Relaxed surfaces of La6Ge2SbTe3 (C2/m)

Miller indices refer to the conventional cell with roughly a = 19.9 Å, b = 4.5 Å, c = 9.2 Å, beta = 103.7°. A slab's termination, or an adsorbate's site, needn't be the most stable one. Unless it was free, the lattice is the bulk crystal's, which may come from another functional.

A (100) slab (4 Ge, 12 La, 2 Sb and 6 Te atoms), relaxed in r2SCAN+rVV10 with the first 8 atoms held:
24
Lattice="4.5158 0 0 0 9.1463 0 0 0 31.9149" pbc="T T F"
La 0 0.016 14.291
Ge 2.258 2.145 14.399
La 0 4.246 14.403
Te 2.258 6.705 14.462
La 2.258 2.158 17.453
Sb 0 4.404 17.619
Te 0 8.977 17.619
La 2.258 6.65 17.784
Te 2.258 2.218 7.88
Sb 2.258 6.761 7.864
La 0 4.556 8.06
La 0 9.015 8.246
Te 0 4.474 11.175
La 2.258 6.946 11.205
Ge 0 9.034 11.197
La 2.258 2.008 11.31
Te 2.258 2.118 20.79
La 0 4.565 20.849
Ge 2.258 6.657 20.837
La 0 8.804 20.924
La 2.258 6.832 23.864
Ge 0 8.965 23.923
La 2.258 1.86 23.976
Te 0 4.345 24.161

A (11-2) slab (8 Ge, 24 La, 4 Sb and 12 Te atoms), relaxed in r2SCAN+rVV10:
48
Lattice="10.1746 0 0 4.1359 12.1704 0 0 0 25.5404" pbc="T T F"
Sb 11.154 2.984 7.795
Te 13.233 9.074 7.796
Te 7.136 0.964 7.869
Te 5.04 5.039 7.878
La 8.182 4.155 8.024
La 12.019 6.054 8.033
La 6.283 8.161 8.016
La 4.275 12.088 8.015
Ge 9.115 7.032 8.052
Ge 7.115 11.081 8.054
La 3.991 1.845 8.189
La 10.024 10.033 8.179
La 1.141 2.944 11.11
La 9.18 7.166 11.075
La 7.257 11.162 11.088
Ge 4.024 1.962 11.177
Te 8.152 3.975 11.175
Sb 12.18 6.015 11.166
Te 6.018 8.05 11.184
La 13.039 9.089 11.163
Ge 10.163 10.083 11.189
Te 14.237 12.103 11.175
La 6.917 0.87 11.258
La 4.996 4.871 11.267
La 4.132 2.013 14.282
La 10.189 10.182 14.274
Ge 7.025 0.921 14.364
Te 11.122 2.949 14.366
Ge 5.022 4.97 14.351
La 2.146 5.964 14.378
Te 9.167 7.003 14.356
Sb 13.18 9.037 14.375
Te 7.033 11.077 14.365
La 14.045 12.109 14.43
La 7.928 3.891 14.453
La 6.005 7.887 14.465
La 7.058 1.037 17.351
La 5.161 5.02 17.361
La 10.91 2.965 17.525
Ge 8.07 3.972 17.486
La 8.903 6.892 17.524
Ge 6.07 8.021 17.489
La 3.167 8.999 17.507
La 7.003 10.898 17.516
Te 3.914 1.919 17.672
Te 12.127 5.979 17.744
Te 10.145 10.014 17.663
Sb 14.206 12.069 17.745
